Relaxed structures from a DFT study of an adlayer of CHC on Al-terminated RuAl(100)

They can include metastable forms and reference structures, such as a clean host or a free molecule. Learned potentials proposed many of the starting structures, and made any amorphous part.

A slab (Al48C8H4Ru36), relaxed in rev-vdW-DF2 with the first 48 atoms held:
96
Lattice="10.7907 0 0 -4.1503 9.9606 0 0 0 27.5" pbc="T T F"
Al 0 0 6
Al 4.15 0.83 6
Al 8.3 1.66 6
Al 1.66 2.49 6
Al 5.81 3.32 6
Al -0.83 4.15 6
Al 3.32 4.98 6
Al 7.471 5.81 6
Al 0.83 6.64 6
Al 4.98 7.471 6
Al -1.66 8.3 6
Al 2.49 9.131 6
Ru 2.075 0.415 7.496
Ru 6.225 1.245 7.496
Ru -0.415 2.075 7.496
Ru 3.735 2.905 7.496
Ru 7.886 3.735 7.496
Ru 1.245 4.565 7.496
Ru 5.395 5.395 7.496
Ru -1.245 6.225 7.496
Ru 2.905 7.056 7.496
Ru 7.055 7.886 7.496
Ru 0.415 8.716 7.496
Ru 4.565 9.546 7.496
Al 0 0 8.993
Al 4.15 0.83 8.993
Al 8.3 1.66 8.993
Al 1.66 2.49 8.993
Al 5.81 3.32 8.993
Al -0.83 4.15 8.993
Al 3.32 4.98 8.993
Al 7.471 5.81 8.993
Al 0.83 6.64 8.993
Al 4.98 7.471 8.993
Al -1.66 8.3 8.993
Al 2.49 9.131 8.993
Ru 2.075 0.415 10.489
Ru 6.225 1.245 10.489
Ru -0.415 2.075 10.489
Ru 3.735 2.905 10.489
Ru 7.886 3.735 10.489
Ru 1.245 4.565 10.489
Ru 5.395 5.395 10.489
Ru -1.245 6.225 10.489
Ru 2.905 7.056 10.489
Ru 7.055 7.886 10.489
Ru 0.415 8.716 10.489
Ru 4.565 9.546 10.489
Al 10.783 0.006 11.99
Al 4.151 0.836 11.976
Al 8.343 1.678 11.99
Al 1.665 2.471 11.982
Al 5.814 3.321 12.005
Al -0.84 4.154 11.982
Al 3.321 4.987 11.976
Al 7.432 5.792 11.982
Al 0.831 6.63 11.962
Al 5.007 7.454 11.98
Al -1.665 8.322 11.972
Al 2.472 9.124 11.96
Ru -1.276 6.253 13.441
Ru 2.08 0.411 13.506
Ru 6.275 1.219 13.479
Ru 3.731 2.921 13.539
Ru 1.256 4.526 13.494
Ru 2.881 7.077 13.48
Ru 0.417 8.704 13.478
Ru 4.533 9.536 13.495
Ru -0.406 2.127 13.56
Ru 7.898 3.699 13.607
Ru 5.374 5.351 13.57
Ru 7.083 7.9 13.589
Al 10.74 -0.001 14.848
Al 7.457 5.788 14.789
Al 0.756 6.652 14.845
Al 4.954 7.456 14.765
Al 4.24 0.782 14.854
Al 3.326 5.052 14.937
Al 8.315 1.595 14.997
Al 5.861 3.225 14.995
Al -0.861 4.274 14.977
Al -1.659 8.333 14.966
Al 2.482 9.114 14.981
Al 1.678 2.449 15.067
C 3.605 2.698 15.616
C 1.483 4.768 15.621
C -0.16 1.981 15.686
C 0.104 8.637 15.766
C 0.365 4.998 16.405
C 9.674 1.417 16.491
C 4.667 2.479 16.458
C 1.227 8.879 16.528
H 4.605 2.228 17.525
H 0.408 5.234 17.478
H 9.8 1.202 17.562
H 1.182 8.886 17.629

A slab (Al48C12H6Ru36), relaxed in rev-vdW-DF2 with the first 48 atoms held:
102
Lattice="10.7907 0 0 -4.1503 9.9606 0 0 0 27.5" pbc="T T F"
Al 0 0 6
Al 4.15 0.83 6
Al 8.3 1.66 6
Al 1.66 2.49 6
Al 5.81 3.32 6
Al -0.83 4.15 6
Al 3.32 4.98 6
Al 7.471 5.81 6
Al 0.83 6.64 6
Al 4.98 7.471 6
Al -1.66 8.3 6
Al 2.49 9.131 6
Ru 2.075 0.415 7.496
Ru 6.225 1.245 7.496
Ru -0.415 2.075 7.496
Ru 3.735 2.905 7.496
Ru 7.886 3.735 7.496
Ru 1.245 4.565 7.496
Ru 5.395 5.395 7.496
Ru -1.245 6.225 7.496
Ru 2.905 7.056 7.496
Ru 7.055 7.886 7.496
Ru 0.415 8.716 7.496
Ru 4.565 9.546 7.496
Al 0 0 8.993
Al 4.15 0.83 8.993
Al 8.3 1.66 8.993
Al 1.66 2.49 8.993
Al 5.81 3.32 8.993
Al -0.83 4.15 8.993
Al 3.32 4.98 8.993
Al 7.471 5.81 8.993
Al 0.83 6.64 8.993
Al 4.98 7.471 8.993
Al -1.66 8.3 8.993
Al 2.49 9.131 8.993
Ru 2.075 0.415 10.489
Ru 6.225 1.245 10.489
Ru -0.415 2.075 10.489
Ru 3.735 2.905 10.489
Ru 7.886 3.735 10.489
Ru 1.245 4.565 10.489
Ru 5.395 5.395 10.489
Ru -1.245 6.225 10.489
Ru 2.905 7.056 10.489
Ru 7.055 7.886 10.489
Ru 0.415 8.716 10.489
Ru 4.565 9.546 10.489
Al 4.137 0.84 11.973
Al 8.342 1.68 11.984
Al 1.666 2.462 11.973
Al 5.798 3.316 11.985
Al -0.838 4.133 11.97
Al 3.342 4.996 11.964
Al 7.471 5.816 11.969
Al 0.827 6.627 11.964
Al 4.981 7.473 11.982
Al -1.674 8.326 11.983
Al 2.473 9.123 11.958
Al 6.634 9.949 11.997
Ru 6.253 1.226 13.448
Ru 2.078 0.432 13.511
Ru 3.718 2.954 13.546
Ru 7.875 3.745 13.549
Ru 1.268 4.5 13.545
Ru -1.252 6.239 13.451
Ru 2.862 7.073 13.482
Ru 7.036 7.859 13.508
Ru 0.415 8.708 13.475
Ru 4.524 9.555 13.522
Ru -0.405 2.083 13.556
Ru 5.443 5.378 13.621
Al 4.222 0.798 14.857
Al -0.894 4.209 14.876
Al 3.256 5.102 14.919
Al 0.739 6.704 14.921
Al 4.885 7.556 14.899
Al 6.625 9.949 14.931
Al 8.269 1.647 14.964
Al 5.895 3.168 14.978
Al 7.603 5.808 15.034
Al -1.713 8.323 14.973
Al 2.483 9.152 14.986
Al 1.675 2.366 15.159
C 5.32 5.494 15.549
C 3.631 2.74 15.625
C 1.158 4.458 15.557
C -0.289 2.11 15.684
C 7.008 8.18 15.71
C 0.071 8.734 15.7
C 0.528 5.3 16.412
C 4.682 2.568 16.476
C 4.449 5.912 16.468
C 7.451 7.161 16.517
C 1.157 9.067 16.491
C 9.465 1.975 16.554
H 4.639 2.346 17.549
H 0.356 5.226 17.491
H 9.521 2.037 17.648
H 4.429 6.006 17.554
H 7.528 7.24 17.612
H 1.062 9.162 17.586

A slab (Al48C12H6Ru36), relaxed in rev-vdW-DF2 with the first 48 atoms held:
102
Lattice="10.7907 0 0 -4.1503 9.9606 0 0 0 27.5" pbc="T T F"
Al 0 0 6
Al 4.15 0.83 6
Al 8.3 1.66 6
Al 1.66 2.49 6
Al 5.81 3.32 6
Al -0.83 4.15 6
Al 3.32 4.98 6
Al 7.471 5.81 6
Al 0.83 6.64 6
Al 4.98 7.471 6
Al -1.66 8.3 6
Al 2.49 9.131 6
Ru 2.075 0.415 7.496
Ru 6.225 1.245 7.496
Ru -0.415 2.075 7.496
Ru 3.735 2.905 7.496
Ru 7.886 3.735 7.496
Ru 1.245 4.565 7.496
Ru 5.395 5.395 7.496
Ru -1.245 6.225 7.496
Ru 2.905 7.056 7.496
Ru 7.055 7.886 7.496
Ru 0.415 8.716 7.496
Ru 4.565 9.546 7.496
Al 0 0 8.993
Al 4.15 0.83 8.993
Al 8.3 1.66 8.993
Al 1.66 2.49 8.993
Al 5.81 3.32 8.993
Al -0.83 4.15 8.993
Al 3.32 4.98 8.993
Al 7.471 5.81 8.993
Al 0.83 6.64 8.993
Al 4.98 7.471 8.993
Al -1.66 8.3 8.993
Al 2.49 9.131 8.993
Ru 2.075 0.415 10.489
Ru 6.225 1.245 10.489
Ru -0.415 2.075 10.489
Ru 3.735 2.905 10.489
Ru 7.886 3.735 10.489
Ru 1.245 4.565 10.489
Ru 5.395 5.395 10.489
Ru -1.245 6.225 10.489
Ru 2.905 7.056 10.489
Ru 7.055 7.886 10.489
Ru 0.415 8.716 10.489
Ru 4.565 9.546 10.489
Al -0.827 4.15 11.943
Al 4.151 0.846 11.961
Al 8.321 1.661 11.963
Al 1.654 2.475 11.964
Al 5.785 3.31 11.956
Al 3.332 5.002 11.969
Al 7.464 5.832 11.976
Al 0.831 6.624 11.966
Al 5.007 7.48 12.006
Al -1.68 8.308 11.982
Al 2.49 9.127 11.958
Al 6.642 9.924 12.002
Ru 6.25 1.236 13.426
Ru 7.855 3.751 13.449
Ru -0.404 2.077 13.451
Ru 1.261 4.541 13.494
Ru -1.235 6.224 13.451
Ru 2.888 7.082 13.463
Ru 0.408 8.72 13.486
Ru 2.139 0.413 13.624
Ru 3.653 2.96 13.625
Ru 5.433 5.328 13.648
Ru 7.057 7.875 13.603
Ru 4.534 9.566 13.591
Al -0.865 4.161 14.767
Al 10.699 0.036 14.911
Al 8.339 1.68 14.899
Al 0.788 6.672 14.916
Al 4.901 7.523 14.897
Al 4.399 0.796 14.968
Al 5.944 3.134 14.971
Al 3.148 5.201 15.013
Al 7.63 5.854 15.009
Al -1.642 8.175 14.967
Al 2.498 9.146 14.967
Al 1.407 2.476 15.132
C 1.972 0.362 15.548
C 3.768 2.847 15.528
C 5.296 5.463 15.548
C 8.016 3.432 15.727
C 1.226 4.346 15.705
C 0.126 8.705 15.697
C 1.196 0.811 16.534
C 4.612 2.429 16.481
C 7.897 4.553 16.515
C 1.1 5.475 16.482
C 4.529 5.946 16.517
C 1.175 9.114 16.488
H 1.194 0.727 17.622
H 4.572 2.39 17.572
H 7.945 4.511 17.615
H 1.149 5.455 17.583
H 4.551 5.981 17.606
H 1.085 9.214 17.581

A slab (Al48C12H6Ru36), relaxed in rev-vdW-DF2 with the first 48 atoms held:
102
Lattice="10.7907 0 0 -4.1503 9.9606 0 0 0 27.5" pbc="T T F"
Al 0 0 6
Al 4.15 0.83 6
Al 8.3 1.66 6
Al 1.66 2.49 6
Al 5.81 3.32 6
Al -0.83 4.15 6
Al 3.32 4.98 6
Al 7.471 5.81 6
Al 0.83 6.64 6
Al 4.98 7.471 6
Al -1.66 8.3 6
Al 2.49 9.131 6
Ru 2.075 0.415 7.496
Ru 6.225 1.245 7.496
Ru -0.415 2.075 7.496
Ru 3.735 2.905 7.496
Ru 7.886 3.735 7.496
Ru 1.245 4.565 7.496
Ru 5.395 5.395 7.496
Ru -1.245 6.225 7.496
Ru 2.905 7.056 7.496
Ru 7.055 7.886 7.496
Ru 0.415 8.716 7.496
Ru 4.565 9.546 7.496
Al 0 0 8.993
Al 4.15 0.83 8.993
Al 8.3 1.66 8.993
Al 1.66 2.49 8.993
Al 5.81 3.32 8.993
Al -0.83 4.15 8.993
Al 3.32 4.98 8.993
Al 7.471 5.81 8.993
Al 0.83 6.64 8.993
Al 4.98 7.471 8.993
Al -1.66 8.3 8.993
Al 2.49 9.131 8.993
Ru 2.075 0.415 10.489
Ru 6.225 1.245 10.489
Ru -0.415 2.075 10.489
Ru 3.735 2.905 10.489
Ru 7.886 3.735 10.489
Ru 1.245 4.565 10.489
Ru 5.395 5.395 10.489
Ru -1.245 6.225 10.489
Ru 2.905 7.056 10.489
Ru 7.055 7.886 10.489
Ru 0.415 8.716 10.489
Ru 4.565 9.546 10.489
Al 3.327 5.001 11.948
Al 4.167 0.834 11.969
Al 8.332 1.657 11.981
Al 1.662 2.491 11.957
Al 5.801 3.298 11.963
Al -0.823 4.148 11.973
Al 7.476 5.822 11.96
Al 0.793 6.639 11.98
Al 4.956 7.476 11.962
Al -1.668 8.303 11.976
Al 2.487 9.137 11.98
Al -4.137 9.948 11.97
Ru 2.096 0.46 13.469
Ru 6.272 1.231 13.473
Ru -0.387 2.064 13.539
Ru 3.712 2.965 13.52
Ru 7.883 3.755 13.467
Ru 5.433 5.354 13.505
Ru -1.276 6.228 13.505
Ru 2.853 7.067 13.453
Ru 6.992 7.855 13.522
Ru 1.255 4.539 13.553
Ru 0.391 8.718 13.573
Ru 4.605 9.566 13.701
Al 4.219 0.847 14.828
Al -1.683 8.377 14.823
Al 5.871 3.221 14.938
Al -0.919 4.197 14.921
Al 3.293 5.093 14.936
Al 0.744 6.683 14.938
Al 4.837 7.368 14.875
Al 2.374 9.091 14.923
Al 0.198 0.027 15.003
Al 8.234 1.794 14.954
Al 7.519 5.742 14.998
Al 1.679 2.437 15.097
C -0.321 2.177 15.611
C 3.63 2.77 15.59
C 1.182 4.481 15.585
C 5.561 5.425 15.572
C 7.2 7.682 15.592
C 4.386 9.486 15.628
C 4.678 2.486 16.419
C 4.517 5.78 16.395
C 9.428 2.44 16.455
C 0.657 5.346 16.482
C -3.418 8.706 16.477
C 3.641 9.248 16.664
H 4.649 2.267 17.494
H 9.469 2.618 17.537
H 4.552 5.941 17.481
H 0.512 5.234 17.562
H -3.234 8.632 17.556
H 3.623 9.223 17.748

A slab (Al48C16H8Ru36), relaxed in rev-vdW-DF2 with the first 48 atoms held:
108
Lattice="10.7907 0 0 -4.1503 9.9606 0 0 0 27.5" pbc="T T F"
Al 0 0 6
Al 4.15 0.83 6
Al 8.3 1.66 6
Al 1.66 2.49 6
Al 5.81 3.32 6
Al -0.83 4.15 6
Al 3.32 4.98 6
Al 7.471 5.81 6
Al 0.83 6.64 6
Al 4.98 7.471 6
Al -1.66 8.3 6
Al 2.49 9.131 6
Ru 2.075 0.415 7.496
Ru 6.225 1.245 7.496
Ru -0.415 2.075 7.496
Ru 3.735 2.905 7.496
Ru 7.886 3.735 7.496
Ru 1.245 4.565 7.496
Ru 5.395 5.395 7.496
Ru -1.245 6.225 7.496
Ru 2.905 7.056 7.496
Ru 7.055 7.886 7.496
Ru 0.415 8.716 7.496
Ru 4.565 9.546 7.496
Al 0 0 8.993
Al 4.15 0.83 8.993
Al 8.3 1.66 8.993
Al 1.66 2.49 8.993
Al 5.81 3.32 8.993
Al -0.83 4.15 8.993
Al 3.32 4.98 8.993
Al 7.471 5.81 8.993
Al 0.83 6.64 8.993
Al 4.98 7.471 8.993
Al -1.66 8.3 8.993
Al 2.49 9.131 8.993
Ru 2.075 0.415 10.489
Ru 6.225 1.245 10.489
Ru -0.415 2.075 10.489
Ru 3.735 2.905 10.489
Ru 7.886 3.735 10.489
Ru 1.245 4.565 10.489
Ru 5.395 5.395 10.489
Ru -1.245 6.225 10.489
Ru 2.905 7.056 10.489
Ru 7.055 7.886 10.489
Ru 0.415 8.716 10.489
Ru 4.565 9.546 10.489
Al 0.013 0.01 11.97
Al 4.154 0.846 11.97
Al 8.313 1.65 11.956
Al 1.665 2.471 11.975
Al 5.791 3.318 11.975
Al -0.845 4.158 11.956
Al 3.333 4.99 11.97
Al 7.475 5.826 11.97
Al 0.842 6.63 11.956
Al 4.985 7.452 11.975
Al -1.679 8.298 11.975
Al 2.476 9.138 11.956
Ru 6.251 1.259 13.453
Ru -0.413 2.104 13.453
Ru 7.869 3.732 13.489
Ru 1.248 4.548 13.489
Ru -1.219 6.239 13.453
Ru 2.907 7.085 13.453
Ru 0.398 8.712 13.489
Ru 4.568 9.529 13.489
Ru 2.135 0.358 13.626
Ru 3.659 2.939 13.626
Ru 5.455 5.339 13.626
Ru 6.98 7.919 13.626
Al 8.323 1.705 14.926
Al -0.798 4.188 14.926
Al 0.852 6.685 14.926
Al 2.523 9.169 14.926
Al 10.629 0.212 14.99
Al 4.407 0.763 14.989
Al 3.158 5.192 14.989
Al 7.728 5.743 14.99
Al 1.438 2.476 15.12
Al 5.883 3.11 15.12
Al 4.758 7.456 15.121
Al -1.588 8.09 15.12
C 1.971 0.33 15.538
C 3.696 2.777 15.537
C 5.291 5.31 15.538
C 7.016 7.757 15.538
C 7.666 3.707 15.7
C 1.304 4.352 15.7
C 0.194 8.688 15.7
C 4.625 9.331 15.701
C 8.727 0.509 16.47
C 1.239 0.822 16.534
C 4.432 2.29 16.533
C 8.735 4.099 16.471
C 1.254 5.49 16.47
C 4.557 5.801 16.533
C 7.752 7.269 16.533
C 1.264 9.081 16.47
H 8.824 0.491 17.568
H 1.241 0.741 17.622
H 4.356 2.261 17.621
H 8.681 4.18 17.569
H 1.35 5.471 17.568
H 4.557 5.717 17.62
H 7.676 7.239 17.621
H 1.21 9.162 17.568

A slab (Al48C16H8Ru36), relaxed in rev-vdW-DF2 with the first 48 atoms held:
108
Lattice="10.7907 0 0 -4.1503 9.9606 0 0 0 27.5" pbc="T T F"
Al 0 0 6
Al 4.15 0.83 6
Al 8.3 1.66 6
Al 1.66 2.49 6
Al 5.81 3.32 6
Al -0.83 4.15 6
Al 3.32 4.98 6
Al 7.471 5.81 6
Al 0.83 6.64 6
Al 4.98 7.471 6
Al -1.66 8.3 6
Al 2.49 9.131 6
Ru 2.075 0.415 7.496
Ru 6.225 1.245 7.496
Ru -0.415 2.075 7.496
Ru 3.735 2.905 7.496
Ru 7.886 3.735 7.496
Ru 1.245 4.565 7.496
Ru 5.395 5.395 7.496
Ru -1.245 6.225 7.496
Ru 2.905 7.056 7.496
Ru 7.055 7.886 7.496
Ru 0.415 8.716 7.496
Ru 4.565 9.546 7.496
Al 0 0 8.993
Al 4.15 0.83 8.993
Al 8.3 1.66 8.993
Al 1.66 2.49 8.993
Al 5.81 3.32 8.993
Al -0.83 4.15 8.993
Al 3.32 4.98 8.993
Al 7.471 5.81 8.993
Al 0.83 6.64 8.993
Al 4.98 7.471 8.993
Al -1.66 8.3 8.993
Al 2.49 9.131 8.993
Ru 2.075 0.415 10.489
Ru 6.225 1.245 10.489
Ru -0.415 2.075 10.489
Ru 3.735 2.905 10.489
Ru 7.886 3.735 10.489
Ru 1.245 4.565 10.489
Ru 5.395 5.395 10.489
Ru -1.245 6.225 10.489
Ru 2.905 7.056 10.489
Ru 7.055 7.886 10.489
Ru 0.415 8.716 10.489
Ru 4.565 9.546 10.489
Al 4.161 0.849 11.953
Al 8.346 1.647 11.96
Al 1.661 2.495 11.966
Al 5.771 3.314 11.96
Al -0.831 4.157 11.967
Al 3.319 4.99 11.971
Al 7.484 5.804 11.962
Al 0.832 6.627 11.955
Al 4.974 7.473 11.969
Al -1.679 8.306 11.963
Al 2.495 9.132 11.965
Al 6.635 9.944 11.971
Ru 2.092 0.433 13.444
Ru 6.269 1.236 13.442
Ru 7.868 3.727 13.435
Ru -0.399 2.071 13.51
Ru 3.703 2.962 13.524
Ru 5.416 5.367 13.508
Ru 2.889 7.073 13.455
Ru 0.397 8.71 13.467
Ru 1.198 4.525 13.608
Ru -1.208 6.3 13.605
Ru 7.018 7.796 13.604
Ru 4.616 9.554 13.654
Al 4.237 0.841 14.807
Al 0.159 0.065 14.941
Al 8.221 1.765 14.945
Al 5.846 3.217 14.936
Al 2.455 9.164 14.923
Al -0.992 4.049 14.96
Al 3.304 5.078 14.98
Al 0.98 6.809 15.012
Al 4.778 7.326 15.008
Al 1.682 2.357 15.107
Al 7.468 5.573 15.06
Al -1.656 8.537 15.053
C -1.277 6.186 15.52
C 7.101 7.897 15.523
C 1.215 4.643 15.556
C 4.594 9.394 15.622
C -0.219 2.113 15.7
C 3.569 2.701 15.653
C 5.609 5.437 15.659
C 0.156 8.752 15.708
C 4.683 2.509 16.427
C 9.458 2.072 16.503
C -1.758 5.433 16.504
C 4.519 5.621 16.471
C -3.265 8.69 16.501
C 1.257 8.999 16.492
C 1.329 5.445 16.584
C 4.483 8.785 16.732
H 4.685 2.229 17.491
H 9.496 2.134 17.602
H -1.723 5.449 17.594
H 4.577 5.75 17.563
H -3.267 8.668 17.592
H 1.2 9.023 17.594
H 1.403 5.396 17.668
H 4.413 8.694 17.804

A slab (Al48C16H8Ru36), relaxed in rev-vdW-DF2 with the first 48 atoms held:
108
Lattice="10.7907 0 0 -4.1503 9.9606 0 0 0 27.5" pbc="T T F"
Al 0 0 6
Al 4.15 0.83 6
Al 8.3 1.66 6
Al 1.66 2.49 6
Al 5.81 3.32 6
Al -0.83 4.15 6
Al 3.32 4.98 6
Al 7.471 5.81 6
Al 0.83 6.64 6
Al 4.98 7.471 6
Al -1.66 8.3 6
Al 2.49 9.131 6
Ru 2.075 0.415 7.496
Ru 6.225 1.245 7.496
Ru -0.415 2.075 7.496
Ru 3.735 2.905 7.496
Ru 7.886 3.735 7.496
Ru 1.245 4.565 7.496
Ru 5.395 5.395 7.496
Ru -1.245 6.225 7.496
Ru 2.905 7.056 7.496
Ru 7.055 7.886 7.496
Ru 0.415 8.716 7.496
Ru 4.565 9.546 7.496
Al 0 0 8.993
Al 4.15 0.83 8.993
Al 8.3 1.66 8.993
Al 1.66 2.49 8.993
Al 5.81 3.32 8.993
Al -0.83 4.15 8.993
Al 3.32 4.98 8.993
Al 7.471 5.81 8.993
Al 0.83 6.64 8.993
Al 4.98 7.471 8.993
Al -1.66 8.3 8.993
Al 2.49 9.131 8.993
Ru 2.075 0.415 10.489
Ru 6.225 1.245 10.489
Ru -0.415 2.075 10.489
Ru 3.735 2.905 10.489
Ru 7.886 3.735 10.489
Ru 1.245 4.565 10.489
Ru 5.395 5.395 10.489
Ru -1.245 6.225 10.489
Ru 2.905 7.056 10.489
Ru 7.055 7.886 10.489
Ru 0.415 8.716 10.489
Ru 4.565 9.546 10.489
Al 8.299 1.671 11.921
Al -0.811 4.14 11.924
Al 7.462 5.821 11.943
Al 0.837 6.643 11.936
Al 4.979 7.459 11.939
Al -1.666 8.314 11.939
Al 2.488 9.113 11.932
Al 4.109 0.829 11.958
Al 1.67 2.48 11.962
Al 5.8 3.34 11.956
Al 3.345 4.978 11.965
Al -4.145 9.957 11.951
Ru 6.22 1.221 13.371
Ru 1.25 4.582 13.417
Ru 7.055 7.882 13.435
Ru -1.229 6.209 13.46
Ru 4.552 9.556 13.463
Ru -0.469 2.025 13.597
Ru 3.745 2.898 13.577
Ru 7.951 3.802 13.562
Ru 5.399 5.37 13.634
Ru 2.942 7.099 13.579
Ru 0.383 8.662 13.573
Ru 2.071 0.447 13.658
Al 4.287 0.904 14.912
Al 8.12 1.579 14.893
Al 1.682 2.676 14.901
Al 5.819 3.134 14.882
Al 3.222 4.88 14.926
Al 5.11 7.582 14.91
Al -1.769 8.188 14.88
Al -0.661 4.263 14.955
Al 7.514 5.979 15.003
Al 0.87 6.509 14.958
Al 2.485 9.283 14.968
Al 6.617 9.798 14.974
C -0.352 2.125 15.505
C 7.876 3.696 15.483
C 2.955 6.983 15.542
C 0.485 8.753 15.513
C 2.065 0.233 15.615
C 5.5 5.513 15.569
C -1.464 6.191 15.704
C 4.289 9.486 15.685
C 7.337 2.891 16.42
C 0.178 2.88 16.472
C -0.367 6.341 16.506
C 5.388 9.515 16.504
C 0.864 9.594 16.472
C 5.974 6.088 16.626
C 2.878 6.16 16.562
C -2.147 9.543 16.709
H 7.365 2.907 17.513
H 0.16 2.851 17.564
H 2.839 6.205 17.648
H -0.399 6.357 17.608
H 5.332 9.454 17.603
H 0.931 9.553 17.56
H 6.003 6.137 17.707
H -2.175 9.408 17.778

A slab (Al48C18H9Ru36), relaxed in rev-vdW-DF2 with the first 48 atoms held:
111
Lattice="10.7907 0 0 -4.1503 9.9606 0 0 0 27.5" pbc="T T F"
Al 0 0 6
Al 4.15 0.83 6
Al 8.3 1.66 6
Al 1.66 2.49 6
Al 5.81 3.32 6
Al -0.83 4.15 6
Al 3.32 4.98 6
Al 7.471 5.81 6
Al 0.83 6.64 6
Al 4.98 7.471 6
Al -1.66 8.3 6
Al 2.49 9.131 6
Ru 2.075 0.415 7.496
Ru 6.225 1.245 7.496
Ru -0.415 2.075 7.496
Ru 3.735 2.905 7.496
Ru 7.886 3.735 7.496
Ru 1.245 4.565 7.496
Ru 5.395 5.395 7.496
Ru -1.245 6.225 7.496
Ru 2.905 7.056 7.496
Ru 7.055 7.886 7.496
Ru 0.415 8.716 7.496
Ru 4.565 9.546 7.496
Al 0 0 8.993
Al 4.15 0.83 8.993
Al 8.3 1.66 8.993
Al 1.66 2.49 8.993
Al 5.81 3.32 8.993
Al -0.83 4.15 8.993
Al 3.32 4.98 8.993
Al 7.471 5.81 8.993
Al 0.83 6.64 8.993
Al 4.98 7.471 8.993
Al -1.66 8.3 8.993
Al 2.49 9.131 8.993
Ru 2.075 0.415 10.489
Ru 6.225 1.245 10.489
Ru -0.415 2.075 10.489
Ru 3.735 2.905 10.489
Ru 7.886 3.735 10.489
Ru 1.245 4.565 10.489
Ru 5.395 5.395 10.489
Ru -1.245 6.225 10.489
Ru 2.905 7.056 10.489
Ru 7.055 7.886 10.489
Ru 0.415 8.716 10.489
Ru 4.565 9.546 10.489
Al 4.143 0.818 11.944
Al 8.305 1.672 11.943
Al -0.837 4.138 11.944
Al 3.324 4.992 11.943
Al 4.974 7.458 11.944
Al -1.656 8.312 11.943
Al 0.006 0.004 11.952
Al 1.658 2.488 11.951
Al 5.816 3.325 11.951
Al 7.468 5.808 11.951
Al 0.836 6.645 11.951
Al 2.488 9.128 11.951
Ru 6.226 1.242 13.42
Ru 1.246 4.562 13.42
Ru 7.056 7.882 13.42
Ru 3.743 2.901 13.467
Ru -1.237 6.222 13.468
Ru 4.573 9.542 13.468
Ru 2.113 0.47 13.595
Ru -0.444 2.022 13.6
Ru 7.923 3.79 13.595
Ru 5.366 5.341 13.6
Ru 2.943 7.11 13.595
Ru 0.386 8.662 13.6
Al 8.177 1.561 14.908
Al 3.196 4.881 14.909
Al -1.784 8.202 14.909
Al 4.31 0.93 14.951
Al 1.671 2.668 14.995
Al 5.841 3.153 14.978
Al -0.67 4.251 14.951
Al 7.481 5.988 14.996
Al 0.862 6.473 14.978
Al 5.14 7.571 14.951
Al 2.501 9.309 14.996
Al 6.672 9.794 14.977
C 2.122 0.33 15.544
C -0.344 2.123 15.527
C 7.933 3.649 15.544
C 5.466 5.441 15.527
C 2.953 6.97 15.544
C 0.487 8.761 15.527
C 3.49 2.847 15.686
C -1.491 6.168 15.686
C 4.321 9.487 15.687
C 0.095 2.868 16.519
C 4.587 2.905 16.502
C -0.392 6.227 16.501
C 5.905 6.186 16.52
C 0.927 9.505 16.52
C 5.419 9.545 16.502
C 7.807 2.857 16.571
C 2.823 6.179 16.571
C -2.158 9.5 16.572
H 0.125 2.856 17.607
H 4.532 2.867 17.603
H -0.447 6.191 17.602
H 5.935 6.172 17.608
H 0.956 9.489 17.608
H 5.364 9.507 17.603
H 7.788 2.852 17.657
H 2.801 6.174 17.657
H -2.177 9.496 17.658
